Relaxed surfaces of AuPdPbP2 (Cmcm)

Miller indices refer to the conventional cell with roughly a = 3.2 Å, b = 11.2 Å, c = 11.2 Å. A slab's termination, or an adsorbate's site, needn't be the most stable one. Unless it was free, the lattice is the bulk crystal's, which may come from another functional.

A (112) slab (8 Au, 16 P, 8 Pb and 8 Pd atoms), relaxed in r2SCAN:
40
Lattice="5.7617 0 0 1.8355 13.0037 0 0 0 24.2894" pbc="T T F"
P 2.642 9.413 7.407
P 2.074 2.75 7.784
Pb 5.687 11.915 7.815
Au 4.233 1.865 8.005
Au 4.726 8.591 8.094
Pd 2.813 11.66 8.062
P 0.707 1.072 8.294
Pb 4.914 5.63 8.362
P 6.954 8.669 8.846
Pd 1.672 4.705 9.02
P 1.773 6.823 9.947
Pd 6.95 10.586 10.182
P 0.787 1.289 10.463
Pb 4.053 10.411 10.557
Pb 3.64 3.522 10.758
Au 3.947 7.019 10.824
Au 2.964 0.517 10.896
P 6.98 12.723 11.094
Pd 0.585 3.346 11.5
P 6.143 7.215 11.617
P 0.792 5.319 12.672
Pd 6.349 9.188 12.789
P 7.552 12.815 13.195
Au 3.971 12.017 13.394
Au 2.988 5.515 13.465
Pb 3.294 9.012 13.531
Pb 2.882 2.123 13.733
P 6.147 11.245 13.827
Pd 5.746 1.948 14.108
P 5.162 5.711 14.343
Pd 5.263 7.829 15.269
P 5.743 3.865 15.443
Pb 2.021 6.905 15.927
P 6.228 11.463 15.995
Pd 4.121 0.874 16.227
Au 2.208 3.943 16.195
Au 2.701 10.669 16.285
Pb 1.248 0.619 16.474
P 4.861 9.784 16.506
P 4.293 3.121 16.883

A (112) slab with H added as an adsorbate (16 Au, 1 H, 32 P, 16 Pb and 16 Pd atoms), relaxed in r2SCAN with the first 40 atoms held:
81
Lattice="11.5235 0 0 1.8355 13.0037 0 0 0 24.2894" pbc="T T F"
P 2.642 9.413 6.157
P 8.404 9.413 6.157
P 2.074 2.75 6.534
P 7.836 2.75 6.534
Pb 5.687 11.915 6.565
Pb 11.449 11.915 6.565
Au 4.233 1.865 6.755
Au 9.995 1.865 6.755
Au 4.726 8.591 6.844
Au 10.488 8.591 6.844
Pd 2.813 11.66 6.812
Pd 8.575 11.66 6.812
P 0.707 1.072 7.044
P 6.468 1.072 7.044
Pb 4.914 5.63 7.112
Pb 10.675 5.63 7.112
P 6.954 8.669 7.596
P 12.716 8.669 7.596
Pd 1.672 4.705 7.77
Pd 7.433 4.705 7.77
P 1.773 6.823 8.697
P 7.535 6.823 8.697
Pd 6.95 10.586 8.932
Pd 12.712 10.586 8.932
P 0.787 1.289 9.213
P 6.549 1.289 9.213
Pb 4.053 10.411 9.307
Pb 9.815 10.411 9.307
Pb 3.64 3.522 9.508
Pb 9.402 3.522 9.508
Au 2.964 0.517 9.646
Au 8.725 0.517 9.646
Au 3.947 7.019 9.574
Au 9.708 7.019 9.574
P 6.98 12.723 9.844
P 12.742 12.723 9.844
Pd 0.585 3.346 10.25
Pd 6.347 3.346 10.25
P 6.143 7.215 10.367
P 11.904 7.215 10.367
P 0.775 5.316 11.422
P 6.551 5.32 11.424
Pd 6.361 9.195 11.535
Pd 12.076 9.189 11.533
P 1.818 12.8 11.94
P 7.556 12.805 11.95
Pb 3.237 8.785 12.037
Au 2.969 5.478 12.22
Au 8.743 5.514 12.24
Au 3.985 11.979 12.178
Au 9.74 12.01 12.182
Pb 9.046 8.941 12.265
Pb 2.938 2.12 12.495
Pb 8.702 2.127 12.511
P 6.162 11.231 12.598
P 11.927 11.248 12.589
Pd 5.786 1.941 12.867
Pd 11.558 1.938 12.85
P 5.144 5.699 13.086
P 10.926 5.713 13.1
Pd 5.225 7.83 14.006
Pd 11.081 7.833 14.017
P 5.769 3.871 14.196
P 11.528 3.865 14.185
Pb 7.738 6.946 14.686
Pb 2.093 6.976 14.7
P 12.09 11.461 14.747
P 6.388 11.494 14.769
Au 2.231 3.959 14.927
Au 7.994 3.96 14.935
Pd 4.227 0.871 15.019
Pd 9.985 0.86 15.014
Au 2.796 10.687 15.031
Au 8.603 10.659 15.015
Pb 1.331 0.68 15.243
Pb 7.119 0.653 15.238
P 4.976 9.832 15.254
P 10.748 9.774 15.292
P 4.313 3.137 15.627
P 10.074 3.127 15.625
H 5.265 9.725 16.636

A (112) slab with CO added as an adsorbate (16 Au, 1 C, 1 O, 32 P, 16 Pb and 16 Pd atoms), relaxed in r2SCAN with the first 40 atoms held:
82
Lattice="11.5235 0 0 1.8355 13.0037 0 0 0 24.2894" pbc="T T F"
P 2.642 9.413 6.157
P 8.404 9.413 6.157
P 2.074 2.75 6.534
P 7.836 2.75 6.534
Pb 5.687 11.915 6.565
Pb 11.449 11.915 6.565
Au 4.233 1.865 6.755
Au 9.995 1.865 6.755
Au 4.726 8.591 6.844
Au 10.488 8.591 6.844
Pd 2.813 11.66 6.812
Pd 8.575 11.66 6.812
P 0.707 1.072 7.044
P 6.468 1.072 7.044
Pb 4.914 5.63 7.112
Pb 10.675 5.63 7.112
P 6.954 8.669 7.596
P 12.716 8.669 7.596
Pd 1.672 4.705 7.77
Pd 7.433 4.705 7.77
P 1.773 6.823 8.697
P 7.535 6.823 8.697
Pd 6.95 10.586 8.932
Pd 12.712 10.586 8.932
P 0.787 1.289 9.213
P 6.549 1.289 9.213
Pb 4.053 10.411 9.307
Pb 9.815 10.411 9.307
Pb 3.64 3.522 9.508
Pb 9.402 3.522 9.508
Au 2.964 0.517 9.646
Au 8.725 0.517 9.646
Au 3.947 7.019 9.574
Au 9.708 7.019 9.574
P 6.98 12.723 9.844
P 12.742 12.723 9.844
Pd 0.585 3.346 10.25
Pd 6.347 3.346 10.25
P 6.143 7.215 10.367
P 11.904 7.215 10.367
P 0.785 5.321 11.42
P 6.553 5.317 11.429
Pd 6.329 9.193 11.535
Pd 12.094 9.191 11.536
P 13.298 12.815 11.94
P 7.536 12.821 11.95
Au 2.98 5.518 12.213
Au 8.749 5.515 12.229
Pb 3.268 8.969 12.245
Au 3.955 12.025 12.177
Au 9.716 12.016 12.171
Pb 9.037 8.965 12.264
Pb 2.871 2.195 12.466
Pb 8.61 2.167 12.466
P 11.899 11.244 12.579
P 6.137 11.254 12.574
Pd 11.472 1.967 12.804
Pd 5.659 1.901 12.968
P 5.15 5.705 13.099
P 10.931 5.716 13.099
Pd 5.262 7.836 14.014
Pd 11.077 7.833 14.011
P 5.7 3.861 14.233
P 11.517 3.86 14.182
Pb 2.075 6.929 14.689
Pb 7.777 6.927 14.676
P 6.343 11.418 14.729
P 12.063 11.45 14.739
Au 7.957 3.941 14.908
Pd 9.914 0.856 14.971
Au 2.222 3.899 14.973
Au 8.57 10.615 15
Au 2.795 10.685 14.994
Pb 1.21 0.661 15.09
Pb 7.135 0.559 15.194
Pd 4.283 0.892 15.319
P 4.94 9.788 15.293
P 10.729 9.763 15.291
P 10.045 3.116 15.598
P 4.336 3.307 15.817
C 3.802 0.477 17.166
O 3.778 0.214 18.274

A (112) slab with CO added as an adsorbate (16 Au, 1 C, 1 O, 32 P, 16 Pb and 16 Pd atoms), relaxed in r2SCAN with the first 40 atoms held:
82
Lattice="11.5235 0 0 1.8355 13.0037 0 0 0 24.2894" pbc="T T F"
P 2.642 9.413 6.157
P 8.404 9.413 6.157
P 2.074 2.75 6.534
P 7.836 2.75 6.534
Pb 5.687 11.915 6.565
Pb 11.449 11.915 6.565
Au 4.233 1.865 6.755
Au 9.995 1.865 6.755
Au 4.726 8.591 6.844
Au 10.488 8.591 6.844
Pd 2.813 11.66 6.812
Pd 8.575 11.66 6.812
P 0.707 1.072 7.044
P 6.468 1.072 7.044
Pb 4.914 5.63 7.112
Pb 10.675 5.63 7.112
P 6.954 8.669 7.596
P 12.716 8.669 7.596
Pd 1.672 4.705 7.77
Pd 7.433 4.705 7.77
P 1.773 6.823 8.697
P 7.535 6.823 8.697
Pd 6.95 10.586 8.932
Pd 12.712 10.586 8.932
P 0.787 1.289 9.213
P 6.549 1.289 9.213
Pb 4.053 10.411 9.307
Pb 9.815 10.411 9.307
Pb 3.64 3.522 9.508
Pb 9.402 3.522 9.508
Au 2.964 0.517 9.646
Au 8.725 0.517 9.646
Au 3.947 7.019 9.574
Au 9.708 7.019 9.574
P 6.98 12.723 9.844
P 12.742 12.723 9.844
Pd 0.585 3.346 10.25
Pd 6.347 3.346 10.25
P 6.143 7.215 10.367
P 11.904 7.215 10.367
P 0.799 5.321 11.429
P 6.53 5.316 11.41
Pd 12.117 9.183 11.535
Pd 6.333 9.153 11.602
P 7.56 12.807 11.94
P 13.323 12.788 11.943
Au 3.977 11.988 12.133
Au 8.724 5.452 12.178
Pb 9.069 9.015 12.212
Au 9.735 12.002 12.156
Au 2.984 5.556 12.258
Pb 3.291 8.982 12.375
Pb 2.881 2.082 12.485
Pb 8.654 2.063 12.505
P 6.155 11.24 12.579
P 11.912 11.228 12.579
Pd 11.517 1.92 12.847
Pd 5.746 1.943 12.857
P 5.175 5.711 13.105
P 10.877 5.673 13.067
Pd 10.89 7.807 14.029
P 11.484 3.838 14.172
P 5.74 3.862 14.192
Pd 5.299 7.769 14.255
Pb 1.92 6.845 14.712
Pb 7.96 6.911 14.667
P 12.033 11.421 14.746
P 6.256 11.543 14.731
Au 2.183 3.92 14.928
Au 7.963 3.934 14.942
Pd 9.91 0.832 14.984
Pd 4.12 0.922 14.988
Au 2.758 10.644 15.026
Au 8.489 10.756 15.025
Pb 1.258 0.634 15.259
Pb 7.006 0.701 15.304
P 10.606 9.789 15.257
P 4.965 9.891 15.368
P 10.043 3.092 15.615
P 4.28 3.171 15.649
C 4.354 6.969 15.943
O 4.792 6.624 16.95

A (112) slab (16 Au, 32 P, 16 Pb and 16 Pd atoms), relaxed in r2SCAN with the first 40 atoms held:
80
Lattice="11.5235 0 0 1.8355 13.0037 0 0 0 24.2894" pbc="T T F"
P 2.642 9.413 6.157
P 8.404 9.413 6.157
P 2.074 2.75 6.534
P 7.836 2.75 6.534
Pb 5.687 11.915 6.565
Pb 11.449 11.915 6.565
Au 4.233 1.865 6.755
Au 9.995 1.865 6.755
Au 4.726 8.591 6.844
Au 10.488 8.591 6.844
Pd 2.813 11.66 6.812
Pd 8.575 11.66 6.812
P 0.707 1.072 7.044
P 6.468 1.072 7.044
Pb 4.914 5.63 7.112
Pb 10.675 5.63 7.112
P 6.954 8.669 7.596
P 12.716 8.669 7.596
Pd 1.672 4.705 7.77
Pd 7.433 4.705 7.77
P 1.773 6.823 8.697
P 7.535 6.823 8.697
Pd 6.95 10.586 8.932
Pd 12.712 10.586 8.932
P 0.787 1.289 9.213
P 6.549 1.289 9.213
Pb 4.053 10.411 9.307
Pb 9.815 10.411 9.307
Pb 3.64 3.522 9.508
Pb 9.402 3.522 9.508
Au 2.964 0.517 9.646
Au 8.725 0.517 9.646
Au 3.947 7.019 9.574
Au 9.708 7.019 9.574
P 6.98 12.723 9.844
P 12.742 12.723 9.844
Pd 0.585 3.346 10.25
Pd 6.347 3.346 10.25
P 6.143 7.215 10.367
P 11.904 7.215 10.367
P 0.782 5.317 11.422
P 6.545 5.317 11.423
Pd 6.34 9.185 11.546
Pd 12.102 9.185 11.544
P 7.558 12.806 11.942
P 13.319 12.806 11.944
Au 2.974 5.497 12.225
Au 8.74 5.508 12.222
Au 3.973 12.006 12.154
Au 9.736 12.004 12.153
Pb 3.283 8.98 12.252
Pb 9.044 8.993 12.272
Pb 2.906 2.098 12.509
Pb 8.668 2.122 12.514
P 6.151 11.242 12.587
P 11.913 11.241 12.586
Pd 5.765 1.935 12.862
Pd 11.528 1.939 12.862
P 5.149 5.696 13.095
P 10.916 5.707 13.093
Pd 5.247 7.822 14.011
Pd 11.026 7.826 14.015
P 5.745 3.854 14.197
P 11.504 3.863 14.193
Pb 2.024 6.925 14.686
Pb 7.768 6.919 14.68
P 6.259 11.45 14.752
P 12.021 11.455 14.751
Au 2.207 3.949 14.939
Au 7.967 3.951 14.946
Pd 4.15 0.853 15.001
Pd 9.914 0.857 14.993
Au 2.734 10.667 15.028
Au 8.499 10.66 15.02
Pb 1.271 0.62 15.248
Pb 7.036 0.612 15.237
P 4.889 9.777 15.259
P 10.657 9.778 15.265
P 4.285 3.111 15.623
P 10.049 3.114 15.623
